Relaxed surfaces of WGeO4 (C2/m)

Miller indices refer to the conventional cell with roughly a = 9.3 Å, b = 5.7 Å, c = 4.6 Å, beta = 91.7°. A slab's termination, or an adsorbate's site, needn't be the most stable one. Unless it was free, the lattice is the bulk crystal's, which may come from another functional.

A (100) slab (6 Ge, 24 O and 6 W atoms), relaxed in r2SCAN+rVV10:
36
Lattice="4.6484 0 0 0 5.6526 0 0 0 28.3644" pbc="T T F"
Ge 2.358 0 7.299
O 1.246 1.322 8.157
O 1.246 4.331 8.157
O 3.523 2.826 8.613
O 3.584 0 8.752
W 0.063 1.553 9.465
W 0.063 4.099 9.465
O 0.895 0 10.517
O 1.006 2.826 10.629
O 3.23 1.447 10.964
O 3.23 4.205 10.964
Ge 2.348 0 11.741
Ge 2.478 2.826 11.986
O 1.515 1.383 12.751
O 1.515 4.27 12.751
O 3.68 0 13.081
O 3.808 2.826 13.277
W 0.155 1.217 14.182
W 0.155 4.435 14.182
O 1.15 2.826 15.087
O 1.278 0 15.283
O 3.442 1.383 15.613
O 3.442 4.27 15.613
Ge 2.48 2.826 16.379
Ge 2.61 0 16.623
O 1.727 1.447 17.4
O 1.727 4.205 17.4
O 3.952 2.826 17.736
O 4.062 0 17.848
W 0.247 1.553 18.9
W 0.247 4.099 18.9
O 1.373 0 19.612
O 1.435 2.826 19.752
O 3.712 1.322 20.207
O 3.712 4.331 20.207
Ge 2.6 0 21.065

A (001) slab (6 Ge, 24 O and 6 W atoms), relaxed in r2SCAN+rVV10:
36
Lattice="5.426 0 0 -2.4816 4.8252 0 0 0 28.5678" pbc="T T F"
Ge 3.622 1.101 7.344
O 1.986 0.549 8.21
O 3.365 2.808 8.21
O 4.699 0.443 8.777
O 0.612 2.938 8.766
W 1.004 1.207 9.545
W 2.33 3.38 9.545
O -1.593 4.283 10.608
O 2.498 1.787 10.678
O -0.317 1.872 11.069
O 1.134 4.251 11.069
Ge -0.397 3.553 11.893
Ge 3.769 1.011 12.028
O 2.169 0.381 12.837
O 3.598 2.722 12.837
O 0.727 2.867 13.241
O 4.876 0.336 13.353
W 1.103 1.212 14.284
W 2.371 3.29 14.284
O -1.402 4.166 15.215
O 2.747 1.635 15.327
O -0.124 1.78 15.731
O 1.305 4.121 15.731
Ge -0.295 3.491 16.54
Ge 3.872 0.949 16.675
O 2.34 0.251 17.499
O 3.791 2.63 17.499
O 0.976 2.715 17.89
O 5.067 0.219 17.96
W 1.144 1.121 19.023
W 2.471 3.295 19.023
O 2.862 1.564 19.802
O -1.225 4.058 19.791
O 0.11 1.694 20.358
O 1.488 3.953 20.358
Ge -0.148 3.401 21.224

A (100) slab (10 Ge, 40 O and 10 W atoms), relaxed in r2SCAN+rVV10 with the first 22 atoms held:
60
Lattice="4.6484 0 0 0 5.6526 0 0 0 37.6228" pbc="T T F"
O 1.14 2.826 15.092
O 1.242 0 15.322
O 3.415 1.371 15.591
O 3.415 4.282 15.591
Ge 2.497 2.826 16.365
Ge 2.615 0 16.628
O 1.697 1.456 17.402
O 1.697 4.197 17.402
O 3.871 2.826 17.671
O 3.972 0 17.902
W 0.309 1.611 18.811
W 0.309 4.041 18.811
O 1.294 0 19.721
O 1.396 2.826 19.951
O 3.569 1.456 20.22
O 3.569 4.197 20.22
Ge 2.651 0 20.994
Ge 2.77 2.826 21.258
O 1.852 1.371 22.032
O 1.852 4.282 22.032
O 4.025 0 22.3
O 4.127 2.826 22.531
Ge 2.363 0 7.303
O 1.258 1.324 8.166
O 1.258 4.329 8.166
O 3.532 2.826 8.609
O 3.592 0 8.753
W 0.068 1.555 9.468
W 0.068 4.098 9.468
O 0.897 0 10.526
O 1.006 2.826 10.641
O 3.23 1.448 10.964
O 3.23 4.205 10.964
Ge 2.35 0 11.739
Ge 2.48 2.826 11.983
O 1.524 1.382 12.762
O 1.524 4.271 12.762
O 3.69 0 13.073
O 3.812 2.826 13.274
W 0.156 1.217 14.179
W 0.156 4.436 14.179
W 0.462 1.217 23.444
W 0.462 4.436 23.444
O 1.454 2.826 24.348
O 1.576 0 24.55
O 3.743 1.382 24.861
O 3.743 4.271 24.861
Ge 2.787 2.826 25.64
Ge 2.917 0 25.884
O 2.037 1.448 26.658
O 2.037 4.205 26.658
O 4.261 2.826 26.982
O 4.37 0 27.097
W 0.551 1.555 28.155
W 0.551 4.098 28.155
O 1.675 0 28.87
O 1.735 2.826 29.014
O 4.009 1.324 29.457
O 4.009 4.329 29.457
Ge 2.904 0 30.32
